Relaxed structures from a DFT study of Au on Si's site next to In on Si's site in Si (Fd-3m)

They can include metastable forms, forms that only their symmetry keeps from distorting, and reference structures, such as a clean host or a free molecule. Many lattices were held, and may come from another functional. Learned potentials proposed many of the starting structures, and made any amorphous part.

A supercell with the defect (1 Au, 1 In and 214 Si atoms, charge -2), relaxed in r2SCAN:
216
Lattice="16.3327 0 0 0 0 16.3327 0 -16.3327 0" pbc="T T T"
Si 0.683 -15.653 0.683
Si 11.577 -15.656 0.669
Si 6.14 -15.647 0.69
Si 3.407 -12.922 0.686
Si 8.851 -12.931 0.677
Si 14.294 -12.939 0.669
Si 0.683 -10.209 0.681
Si 6.124 -10.206 0.684
Si 11.569 -10.213 0.676
Si 3.399 -7.481 0.693
Si 8.844 -7.486 0.683
Si 14.287 -7.502 0.688
Si 0.679 -4.765 0.688
Si 6.119 -4.762 0.693
Si 11.563 -4.769 0.683
Si 3.402 -2.041 0.689
Si 8.847 -2.041 0.681
Si 14.292 -2.045 0.681
Si 4.768 -14.288 2.042
Si 10.213 -14.294 2.031
Si 15.653 -14.29 2.04
Si 2.045 -11.552 2.036
Si 7.487 -11.57 2.04
Si 12.933 -11.574 2.031
Si 15.653 -8.852 2.038
Si 4.763 -8.842 2.048
Si 10.208 -8.849 2.04
Si 7.48 -6.125 2.047
Si 12.927 -6.131 2.04
Si 10.19 -3.409 2.032
Si 15.651 -3.402 2.048
Si 2.041 -0.68 2.05
Si 7.491 -0.683 2.037
Si 12.93 -0.681 2.039
Si 2.041 -6.117 2.056
Si 4.757 -3.401 2.056
Si 14.297 -15.658 3.407
Si 3.405 -15.645 3.404
Si 8.837 -15.648 3.389
Si 0.684 -12.906 3.379
Si 6.121 -12.924 3.406
Si 11.57 -12.932 3.393
Si 3.399 -10.196 3.411
Si 8.844 -10.206 3.403
Si 14.287 -10.202 3.389
Si 0.672 -7.488 3.402
Si 6.115 -7.478 3.412
Si 11.562 -7.485 3.405
Si 8.834 -4.762 3.409
Si 14.281 -4.768 3.401
Si 3.383 -4.745 3.43
Si 0.675 -2.038 3.416
Si 6.13 -2.033 3.397
Si 11.54 -2.044 3.375
Si 2.037 -14.258 4.733
Si 15.654 -11.546 4.74
Si 12.89 -3.401 4.726
Si 10.181 -0.682 4.739
Si 7.485 -14.288 4.76
Si 12.929 -14.289 4.757
Si 4.76 -11.56 4.767
Si 10.209 -11.57 4.757
Si 2.04 -8.831 4.774
Si 7.48 -8.842 4.765
Si 12.928 -8.847 4.759
Si 4.752 -6.113 4.775
Si 10.197 -6.124 4.765
Si 15.652 -6.125 4.762
Si 2.025 -3.383 4.804
Si 7.471 -3.401 4.771
Si 4.772 -0.681 4.756
Si 15.651 -0.681 4.782
Si 11.529 -15.651 6.089
Si 0.704 -15.611 6.091
Si 6.123 -15.645 6.122
Si 3.404 -12.927 6.124
Si 8.842 -12.922 6.121
Si 14.292 -12.896 6.092
Si 0.679 -10.202 6.126
Si 6.117 -10.196 6.129
Si 11.562 -10.205 6.121
Si 3.381 -7.456 6.146
Si 8.834 -7.481 6.128
Si 14.282 -7.485 6.123
Si 11.561 -4.768 6.122
Si 0.624 -4.738 6.148
Si 6.097 -4.745 6.145
Si 14.235 -2.063 6.081
Si 3.391 -1.985 6.136
Si 8.839 -2.041 6.125
Si 15.653 -14.252 7.425
Si 12.882 -0.678 7.42
Si 4.794 -14.258 7.491
Si 10.2 -14.287 7.477
Si 2.041 -11.568 7.487
Si 7.492 -11.552 7.482
Si 12.929 -11.563 7.477
Si 10.192 -8.855 7.482
Si 4.754 -8.831 7.488
Si 15.652 -8.839 7.487
Si 12.894 -6.156 7.49
Si 2.021 -6.079 7.506
Si 7.471 -6.117 7.487
Si 4.723 -3.382 7.503
Si 10.205 -3.403 7.486
Si 15.524 -3.404 7.472
Si 7.478 -0.68 7.487
Si 2.062 -0.571 7.465
Au 0.929 -2.291 8.597
Si 14.244 -15.61 8.691
Si 8.845 -15.653 8.845
Si 3.436 -15.611 8.823
Si 0.682 -12.939 8.845
Si 6.148 -12.906 8.843
Si 11.568 -12.93 8.841
Si 3.402 -10.202 8.849
Si 8.846 -10.209 8.845
Si 14.292 -10.208 8.844
Si 11.543 -7.511 8.843
Si 8.84 -4.765 8.848
Si 14.246 -4.795 8.822
Si 11.574 -2.044 8.844
Si 0.676 -7.472 8.851
Si 6.124 -7.487 8.856
Si 3.377 -4.735 8.903
Si 6.112 -2.038 8.852
Si 2.103 -14.251 10.208
Si 7.487 -14.29 10.207
Si 12.945 -14.309 10.165
Si 10.21 -11.569 10.201
Si 15.659 -11.571 10.201
Si 4.788 -11.546 10.206
Si 7.489 -8.851 10.207
Si 2.041 -8.839 10.208
Si 12.931 -8.846 10.206
Si 4.764 -6.123 10.208
Si 10.184 -6.15 10.206
Si 15.654 -6.101 10.206
Si 12.886 -3.464 10.209
Si 7.479 -3.402 10.209
Si 4.746 -0.681 10.209
Si 10.209 -0.686 10.201
In 15.692 -0.74 10.171
Si 2.053 -3.401 10.337
Si 14.312 -12.962 11.548
Si 6.12 -15.658 11.564
Si 11.597 -15.673 11.551
Si 0.838 -15.609 11.619
Si 3.436 -12.896 11.568
Si 8.859 -12.939 11.566
Si 0.683 -10.207 11.568
Si 6.138 -10.202 11.573
Si 11.579 -10.22 11.565
Si 3.404 -7.485 11.578
Si 8.84 -7.502 11.573
Si 14.299 -7.478 11.561
Si 0.704 -4.796 11.615
Si 6.126 -4.768 11.578
Si 11.532 -4.799 11.568
Si 14.229 -2.198 11.632
Si 3.446 -2.063 11.626
Si 8.846 -2.045 11.569
Si 4.771 -14.289 12.932
Si 10.23 -14.306 12.915
Si 15.695 -14.308 12.916
Si 2.05 -11.563 12.932
Si 7.497 -11.574 12.927
Si 12.947 -11.593 12.913
Si 10.215 -8.858 12.927
Si 4.769 -8.847 12.932
Si 15.654 -8.846 12.929
Si 7.487 -6.131 12.933
Si 12.93 -6.131 12.93
Si 10.202 -3.411 12.932
Si 7.488 -0.681 12.93
Si 12.937 -0.723 12.923
Si 2.038 -6.156 12.966
Si 15.65 -3.464 12.976
Si 4.801 -3.401 12.97
Si 2.108 -0.678 12.979
Si 3.439 -15.65 14.332
Si 8.859 -15.656 14.284
Si 14.309 -15.673 14.264
Si 0.686 -12.93 14.293
Si 6.134 -12.932 14.29
Si 11.579 -12.94 14.281
Si 3.406 -10.205 14.298
Si 8.852 -10.213 14.291
Si 14.295 -10.22 14.281
Si 0.684 -7.511 14.317
Si 6.122 -7.485 14.298
Si 11.572 -7.495 14.289
Si 3.406 -4.768 14.299
Si 8.844 -4.769 14.297
Si 14.291 -4.799 14.328
Si 0.683 -2.044 14.287
Si 6.152 -2.044 14.32
Si 11.563 -2.047 14.297
Si 7.497 -14.294 15.647
Si 12.945 -14.306 15.63
Si 10.215 -11.576 15.645
Si 12.933 -8.858 15.645
Si 10.21 -6.132 15.65
Si 2.05 -14.287 15.661
Si 4.77 -11.57 15.651
Si 15.66 -11.569 15.651
Si 2.046 -8.855 15.668
Si 7.488 -8.849 15.652
Si 15.654 -6.15 15.677
Si 4.762 -6.124 15.663
Si 2.042 -3.403 15.655
Si 7.496 -3.408 15.669
Si 12.927 -3.411 15.658
Si 4.789 -0.682 15.679
Si 10.207 -0.688 15.653
Si 15.659 -0.686 15.651
